Relaxed point defects in ZnTe5Cd2Mg2Li5Br5 (Pmm2)

Each is one defect in a periodic cell, named by the atoms that it adds and removes. Nearby atoms may have rearranged, and its site needn't be the most stable one. Unless it was free, the lattice is the bulk crystal's, which may come from another functional.

Se in place of one Br atom (Br19Cd8Li20Mg8SeTe20Zn4, charge +1), loosely relaxed in r2SCAN:
80
Lattice="-8.8805 0 6.1698 8.8805 0 6.1698 0 21.6619 0" pbc="T T T"
Zn -0.043 21.659 0.045
Mg -0.007 17.079 0.159
Li -0.024 8.658 0.389
Li -0.02 12.794 0.534
Te -2.158 4.798 1.747
Te 2.22 16.838 1.731
Te -2.224 16.865 1.746
Br -2.162 8.931 1.901
Br 2.22 12.639 1.984
Br -2.212 12.792 1.96
Cd -2.261 2.318 3.053
Cd -2.223 19.306 3.109
Cd 2.224 19.289 3.067
Li -2.061 6.93 3.412
Cd 2.222 1.783 3.485
Li -2.218 14.801 3.526
Li 2.219 14.769 3.484
Li -2.248 10.849 3.611
Li 2.218 6.952 3.844
Li 2.22 11.156 4
Br -4.291 6.836 4.71
Te -4.461 2.26 4.837
Te -4.446 19.426 4.826
Te 0.018 19.429 4.811
Te 4.427 19.427 4.809
Te -0.075 2.294 4.863
Te 4.521 2.295 4.861
Br 4.42 14.839 4.95
Br -0.012 6.875 5.045
Br 4.451 6.875 5.043
Br -4.435 14.805 4.966
Br 0.019 14.839 4.951
Br -4.455 10.8 5.055
Br -0.03 10.869 5.118
Br 4.47 10.869 5.118
Zn -4.396 0 6.215
Mg -4.353 4.684 6.155
Mg 8.794 4.683 6.157
Zn -0.022 21.649 6.232
Zn 4.463 21.649 6.231
Mg -4.433 17.078 6.33
Mg 0.013 17.1 6.343
Mg 4.426 17.099 6.344
Mg -0.004 4.621 6.413
Mg 4.444 4.622 6.414
Li -4.416 8.659 6.559
Li -4.422 12.794 6.704
Li -0.033 8.889 6.783
Li 4.473 8.889 6.782
Li -0.022 12.911 6.753
Li 4.461 12.912 6.753
Te 2.22 0.004 7.63
Te -6.659 21.63 7.626
Te -6.66 5.303 7.679
Se -6.66 7.946 7.708
Te -2.218 21.645 7.684
Te 6.66 21.645 7.684
Te -2.283 4.799 7.916
Te -2.216 16.867 7.917
Te 2.218 16.871 7.943
Te 2.22 4.791 7.973
Br -2.279 8.931 8.072
Br 2.22 8.922 8.099
Br -2.229 12.793 8.131
Br 2.22 12.796 8.11
Cd -2.172 2.317 9.221
Cd 2.223 2.291 9.248
Cd -2.211 19.308 9.276
Cd 2.224 19.345 9.252
Li -2.378 6.93 9.583
Li 2.22 6.933 9.662
Li -2.224 14.802 9.696
Li 2.219 14.791 9.703
Li -2.193 10.85 9.781
Li 2.22 10.856 9.792
Br -0.149 6.835 10.882
Te 0.023 2.259 11.007
Te 0.007 19.427 10.992
Br -0.007 14.805 11.135
Br 0.015 10.8 11.224

Se in place of one Br atom (Br19Cd8Li20Mg8SeTe20Zn4, atomic moments summing to 0.6 μB), loosely relaxed in r2SCAN:
80
Lattice="-8.8805 0 6.1698 8.8805 0 6.1698 0 21.6619 0" pbc="T T T"
Zn 0.002 0.021 0.063
Mg -0.031 4.635 0.115
Mg -0.002 17.087 0.185
Li 0.053 8.752 0.507
Li 0.002 12.772 0.524
Te 2.225 5.01 1.704
Te -2.189 4.79 1.772
Se 2.222 8.449 1.777
Te -2.234 16.88 1.762
Te 2.217 16.866 1.783
Br -2.22 8.899 1.907
Br 2.219 12.623 1.936
Br -2.228 12.772 1.924
Cd -2.232 2.314 3.095
Cd 2.225 2.42 3.111
Cd -2.236 19.354 3.087
Cd 2.223 19.379 3.078
Li -2.161 6.909 3.466
Li 2.22 10.494 3.48
Li 2.218 14.695 3.476
Li -2.232 14.778 3.506
Li -2.212 10.815 3.595
Li 2.222 6.964 3.762
Te -4.452 2.274 4.831
Te -0.001 2.28 4.815
Te 4.447 2.279 4.814
Br -4.376 6.819 4.845
Te -4.44 19.431 4.84
Te -0.009 19.422 4.8
Te 4.453 19.423 4.799
Br -0.002 14.812 4.947
Br 4.438 14.812 4.946
Br -0.03 6.826 5.021
Br 4.477 6.828 5.019
Br -4.427 10.812 5.023
Br 0.014 10.79 5.023
Br 4.424 10.791 5.023
Br -4.449 14.818 4.971
Zn -4.441 0.022 6.235
Zn 0.019 0.002 6.199
Zn 4.425 0.003 6.198
Mg -4.401 4.636 6.283
Mg 0.001 17.085 6.328
Mg 4.435 17.086 6.327
Mg -0.012 4.571 6.386
Mg 4.461 4.574 6.384
Mg -4.442 17.086 6.357
Li -4.489 8.749 6.675
Li -0.014 8.846 6.719
Li 4.457 8.846 6.719
Li -4.447 12.771 6.695
Li 0.008 12.791 6.674
Li 4.428 12.791 6.673
Te -2.201 0.007 7.655
Te 2.223 0.012 7.663
Te 6.645 0.012 7.653
Te -6.659 0.083 7.687
Te -2.244 4.79 7.941
Te 2.226 4.783 7.942
Te -2.211 16.881 7.932
Te 2.219 16.871 7.925
Br -2.218 8.898 8.076
Br 2.221 8.888 8.098
Br -2.216 12.772 8.095
Br 2.218 12.764 8.103
Cd -2.197 2.314 9.265
Cd 2.226 2.308 9.255
Cd 2.224 19.348 9.264
Cd -2.198 19.353 9.259
Li -2.271 6.908 9.637
Li 2.222 6.889 9.679
Li -2.213 14.778 9.675
Li 2.218 14.776 9.676
Li -2.231 10.814 9.764
Li 2.219 10.818 9.79
Te 0.022 2.273 11.003
Br -0.058 6.819 11.017
Te 0.005 19.431 11.006
Br 0.004 14.818 11.14
Br -0.015 10.813 11.193

Se in place of one Br atom (Br39Cd16Li40Mg16SeTe40Zn8, charge -1), relaxed in r2SCAN:
160
Lattice="-8.8805 0 12.3396 8.8805 0 12.3396 0 21.6619 0" pbc="T T T"
Zn 0.002 0.009 0.03
Mg 0.001 4.574 0.183
Mg 0.001 17.101 0.17
Li 0 8.8 0.542
Li 0 12.822 0.515
Cd -2.177 2.353 3.086
Cd 2.181 2.352 3.085
Cd -2.212 19.364 3.077
Li -2.052 6.886 3.549
Li 2.054 6.886 3.546
Li -2.213 14.791 3.502
Li 2.214 14.79 3.501
Li -2.181 10.79 3.588
Li 2.182 10.789 3.587
Te 0.003 2.316 4.846
Te 0.003 19.434 4.813
Se 0.002 6.965 4.875
Br 0.001 14.874 4.949
Br 0.001 10.945 5.027
Zn -4.43 0.015 6.196
Zn 0.001 0.047 6.181
Zn 4.432 0.015 6.196
Mg 0.002 4.85 6.192
Mg -4.406 4.59 6.342
Mg 4.409 4.59 6.341
Mg -4.438 17.102 6.343
Mg 0.001 17.125 6.347
Mg 4.439 17.102 6.342
Li 0.002 8.728 6.564
Li -4.4 8.791 6.667
Li 4.401 8.79 6.667
Li -4.433 12.825 6.683
Li 4.434 12.825 6.682
Li 0.001 12.866 6.688
Te -2.215 21.653 7.645
Te 2.216 21.653 7.646
Te -2.194 4.776 7.911
Te 2.197 4.776 7.912
Te -2.222 16.881 7.926
Te 2.223 16.881 7.927
Br -2.239 8.904 8.116
Br 2.241 8.904 8.117
Br -2.226 12.796 8.109
Br 2.227 12.796 8.11
Cd -2.208 2.327 9.228
Cd 2.212 2.327 9.229
Cd -2.222 19.358 9.255
Cd 2.224 19.358 9.255
Li -2.217 6.864 9.636
Li 2.22 6.864 9.637
Li -6.655 6.861 9.667
Li 6.655 6.861 9.667
Li -6.66 14.793 9.674
Li -2.226 14.799 9.679
Li 2.226 14.799 9.679
Li 6.661 14.793 9.674
Li -6.657 10.813 9.76
Li -2.218 10.819 9.753
Li 2.219 10.819 9.753
Li 6.657 10.813 9.759
Te -4.433 2.237 10.971
Te 0.002 2.235 10.987
Te 4.439 2.238 10.97
Te -4.444 19.414 10.984
Te 0.001 19.411 10.986
Te 4.445 19.413 10.985
Br -4.433 6.828 11.105
Br 0.001 6.83 11.119
Br 4.436 6.829 11.107
Br -4.444 14.834 11.127
Br 0.001 14.833 11.125
Br 4.445 14.835 11.127
Br -4.437 10.841 11.2
Br 0.001 10.834 11.216
Br 4.438 10.84 11.201
Zn -4.445 0.005 12.374
Zn 0.001 -0.001 12.384
Zn 4.447 0.005 12.374
Mg -4.443 4.56 12.499
Mg 0.001 4.562 12.501
Mg 4.446 4.561 12.501
Mg -4.443 17.101 12.516
Mg 0.001 17.099 12.513
Mg 4.444 17.101 12.517
Li -4.442 8.811 12.842
Li 0.001 8.806 12.848
Li 4.444 8.811 12.843
Li -4.449 12.827 12.854
Li 0.001 12.831 12.852
Li 4.45 12.827 12.854
Te -6.662 0.017 13.824
Te -2.223 0 13.822
Te 2.224 -0.001 13.823
Te 6.664 0.017 13.824
Te -6.646 4.806 14.071
Te -2.216 4.78 14.08
Te 2.218 4.78 14.081
Te 6.649 4.807 14.072
Te -6.663 16.88 14.094
Te -2.218 16.877 14.093
Te 2.219 16.877 14.094
Te 6.664 16.881 14.094
Br -6.628 8.902 14.203
Br 6.63 8.902 14.205
Br -2.214 8.881 14.262
Br 2.215 8.881 14.262
Br -6.66 12.786 14.262
Br -2.22 12.78 14.265
Br 2.221 12.78 14.265
Br 6.661 12.787 14.262
Cd -2.229 2.318 15.424
Cd 2.233 2.318 15.424
Cd -6.664 19.364 15.415
Cd -2.221 19.355 15.424
Cd 2.224 19.355 15.425
Li -2.238 6.858 15.844
Li 2.239 6.858 15.845
Li -2.222 14.792 15.842
Li 2.223 14.792 15.843
Li -2.23 10.82 15.931
Li 2.231 10.82 15.931
Te 0.002 2.249 17.145
Te -4.45 2.26 17.146
Te 4.453 2.26 17.145
Te -4.443 19.415 17.151
Te 0.002 19.412 17.154
Te 4.445 19.415 17.152
Br -4.42 6.83 17.269
Br 0.001 6.829 17.283
Br 4.422 6.83 17.27
Br -4.441 14.834 17.293
Br 0 14.833 17.293
Br 4.442 14.835 17.293
Br -4.44 10.832 17.373
Br 0.001 10.831 17.378
Br 4.441 10.832 17.374
Zn 0.001 0.006 18.541
Mg 0.001 4.566 18.68
Mg 0.001 17.1 18.687
Li 0 8.807 19.022
Li 0 12.834 19.025
Te -2.223 0.003 19.984
Te 2.224 0.002 19.984
Te -2.224 4.786 20.246
Te 2.227 4.786 20.246
Te -2.221 16.879 20.263
Te 2.222 16.88 20.263
Br -2.223 8.88 20.424
Br 2.223 8.88 20.424
Br -2.218 12.778 20.439
Br 2.219 12.778 20.439
Cd -2.221 2.322 21.584
Cd 2.225 2.322 21.585
Cd -2.22 19.361 21.587
Cd 2.222 19.361 21.587
Te 0.001 2.253 23.313
Te 0.002 19.416 23.315
Br 0 6.831 23.44
Br 0 10.828 23.536
Br 0 14.831 23.462
